Relaxed structures: Fm-3m KCl(100) on I4/mmm Ca4As2O(001)

5 cells of KCl(100) on 5 of Ca4As2O(001), with [03-1] along [2-10]; the film is strained by +2.7% and +2.7% in the plane and −0.5% along its normal. The learned potential PET-MAD placed the film on the substrate, for up to three pairs of terminations. DFT then relaxed up to 6 Å on each side of the interface, with the rest of the substrate held and the rest of the film rigid, and the same atoms of each slab alone.

The interface (30 As, 60 Ca, 30 Cl, 30 K and 15 O atoms), relaxed in r2SCAN+rVV10:
165
Lattice="4.5304 9.0607 0 -9.0607 4.5304 0 0 0 51.84" pbc="T T F"
Ca 0.002 0.004 6.506
Ca -4.529 4.535 6.506
Ca 0.001 4.535 6.506
Ca -4.529 9.065 6.506
Ca 0.002 9.065 6.506
As -2.268 2.263 6.912
As -6.798 6.793 6.912
As -2.268 6.793 6.912
As 2.263 6.793 6.912
As -2.268 11.324 6.912
Ca -0.003 2.265 9.027
Ca -6.798 4.53 9.024
O -4.531 4.529 8.977
Ca -2.268 4.53 9.024
O -0.001 4.529 8.977
Ca 2.263 4.53 9.024
Ca -4.533 6.795 9.027
Ca -0.003 6.795 9.027
O -4.531 9.06 8.977
Ca -2.268 9.061 9.024
O -0.001 9.06 8.977
Ca 2.263 9.061 9.024
O 4.53 9.06 8.977
Ca -4.533 11.326 9.027
Ca -0.003 11.326 9.027
As -2.265 2.265 11.125
As -6.796 6.795 11.125
As -2.265 6.795 11.125
As 2.265 6.795 11.125
As -2.265 11.326 11.125
Ca 0 0 11.654
Ca -4.53 4.53 11.654
Ca 0 4.53 11.654
Ca -4.53 9.061 11.654
Ca 0 9.061 11.654
Ca -2.265 2.265 14.069
Ca -6.796 6.795 14.069
Ca -2.265 6.795 14.069
Ca 2.265 6.795 14.069
Ca -2.265 11.326 14.069
As 0 0 14.599
As -4.53 4.53 14.599
As 0 4.53 14.599
As -4.53 9.061 14.599
As 0 9.061 14.599
Ca -4.53 2.265 16.701
O -2.265 2.265 16.701
Ca 0 2.265 16.701
Ca -6.796 4.53 16.701
Ca -2.265 4.53 16.701
Ca 2.265 4.53 16.701
O -6.796 6.795 16.701
Ca -4.53 6.795 16.701
O -2.265 6.795 16.701
Ca 0 6.795 16.701
O 2.265 6.795 16.701
Ca -2.265 9.061 16.701
Ca 2.265 9.061 16.701
Ca -4.53 11.326 16.701
O -2.265 11.326 16.701
As 0 0 18.804
As -4.53 4.53 18.804
As 0 4.53 18.804
As -4.53 9.061 18.804
As 0 9.061 18.804
Ca -2.265 2.265 19.333
Ca -6.796 6.795 19.333
Ca -2.265 6.795 19.333
Ca 2.265 6.795 19.333
Ca -2.265 11.326 19.333
Ca 0 0 21.748
Ca -4.53 4.53 21.748
Ca 0 4.53 21.748
Ca -4.53 9.061 21.748
Ca 0 9.061 21.748
As -2.265 2.265 22.278
As -6.796 6.795 22.278
As -2.265 6.795 22.278
As 2.265 6.795 22.278
As -2.265 11.326 22.278
Ca -4.529 2.268 24.392
Ca -0.001 2.263 24.381
O -9.059 4.529 24.416
Ca -6.794 4.53 24.38
O -4.53 4.532 24.416
Ca -2.265 4.53 24.395
O -0.001 4.528 24.415
Ca 2.263 4.53 24.38
Ca -4.53 6.797 24.38
Ca -0.002 6.792 24.39
O -4.533 9.062 24.416
Ca -2.269 9.062 24.39
O 0 9.06 24.429
Ca 2.268 9.059 24.391
Ca -4.531 11.326 24.396
As -2.268 2.26 26.496
As -6.796 6.795 26.467
As -2.264 6.8 26.497
As 2.26 6.797 26.496
As -2.261 11.324 26.497
Ca -0.002 9.058 26.923
Ca -9.032 4.542 26.956
Ca 0.012 4.502 26.956
Ca -4.544 4.56 26.955
Ca -4.56 9.047 26.955
K -2.403 2.291 29.735
Cl -0.006 4.4 29.739
Cl -8.934 4.523 29.743
Cl -4.527 4.661 29.738
K -6.801 6.793 29.734
K -2.136 6.765 29.743
K 2.293 6.93 29.74
Cl -4.665 9.063 29.735
K -2.293 11.193 29.738
Cl -0.005 9.058 29.758
Cl -4.012 3.061 32.937
Cl -0.594 5.96 32.94
K -3.739 6.225 32.947
Cl -6.83 6.776 32.926
Cl 3.046 8.482 32.934
Cl -3.115 9.594 32.944
K -6.283 9.865 32.949
K -0.86 2.795 32.953
K -0.034 9.042 32.951
K -2.854 12.745 32.951
Cl -0.944 2.696 36.029
K -4.115 3.149 36.029
Cl 2.681 5.414 36.029
K -0.491 5.867 36.029
Cl -3.662 6.32 36.029
K -6.833 6.773 36.029
K 3.134 8.585 36.029
Cl -0.038 9.038 36.029
K -3.209 9.492 36.029
Cl -2.756 12.663 36.029
K -0.944 2.696 39.134
Cl -4.115 3.149 39.134
K 2.681 5.414 39.134
Cl -0.491 5.867 39.134
K -3.662 6.32 39.134
Cl -6.833 6.773 39.134
Cl 3.134 8.585 39.134
K -0.038 9.038 39.134
Cl -3.209 9.492 39.134
K -2.756 12.663 39.134
Cl -0.949 2.693 42.242
K -4.102 3.157 42.245
Cl 2.675 5.412 42.242
K -0.478 5.875 42.245
Cl -3.667 6.317 42.242
K -6.821 6.781 42.245
K 3.146 8.593 42.245
Cl -0.043 9.036 42.242
K -3.196 9.499 42.245
Cl -2.761 12.66 42.242
K -0.941 2.696 45.326
Cl -4.113 3.146 45.348
K 2.684 5.414 45.326
Cl -0.489 5.864 45.348
K -3.659 6.32 45.326
Cl -6.832 6.77 45.348
Cl 3.135 8.582 45.348
K -0.035 9.038 45.326
Cl -3.207 9.488 45.348
K -2.753 12.662 45.326

The strained slab of Fm-3m KCl(100) alone (30 Cl and 30 K atoms), relaxed in r2SCAN+rVV10:
60
Lattice="4.5304 9.0607 0 -9.0607 4.5304 0 0 0 28.8" pbc="T T F"
Cl -0.949 2.706 6.64
Cl 2.674 5.417 6.636
Cl -3.663 6.328 6.632
Cl -0.051 9.043 6.634
Cl -2.762 12.671 6.639
K -4.123 3.157 6.667
K -0.496 5.871 6.658
K -6.829 6.779 6.673
K 3.13 8.589 6.665
K -3.211 9.5 6.661
K -0.941 2.691 9.736
Cl -4.117 3.149 9.74
K 2.69 5.408 9.737
Cl -0.486 5.862 9.741
K -3.646 6.316 9.728
Cl -6.831 6.768 9.743
Cl 3.13 8.583 9.735
K -0.031 9.039 9.735
Cl -3.208 9.488 9.739
K -2.755 12.661 9.737
Cl -0.95 2.69 12.849
K -4.121 3.143 12.849
Cl 2.674 5.409 12.849
K -0.497 5.862 12.849
Cl -3.668 6.314 12.849
K -6.839 6.768 12.849
K 3.128 8.58 12.849
Cl -0.044 9.033 12.849
K -3.215 9.486 12.849
Cl -2.762 12.657 12.849
K -0.95 2.69 15.954
Cl -4.121 3.143 15.954
K 2.674 5.409 15.954
Cl -0.497 5.862 15.954
K -3.668 6.314 15.954
Cl -6.839 6.768 15.954
Cl 3.128 8.58 15.954
K -0.044 9.033 15.954
Cl -3.215 9.486 15.954
K -2.762 12.657 15.954
Cl -0.955 2.688 19.063
K -4.109 3.151 19.065
Cl 2.669 5.406 19.063
K -0.484 5.87 19.065
Cl -3.673 6.312 19.063
K -6.827 6.776 19.065
K 3.14 8.588 19.065
Cl -0.049 9.03 19.063
K -3.202 9.494 19.065
Cl -2.767 12.654 19.063
K -0.947 2.69 22.146
K 2.677 5.408 22.146
K -3.665 6.314 22.146
K -0.041 9.032 22.146
K -2.759 12.656 22.146
Cl -4.12 3.14 22.168
Cl -0.495 5.858 22.168
Cl -6.838 6.764 22.168
Cl 3.129 8.576 22.168
Cl -3.213 9.482 22.168
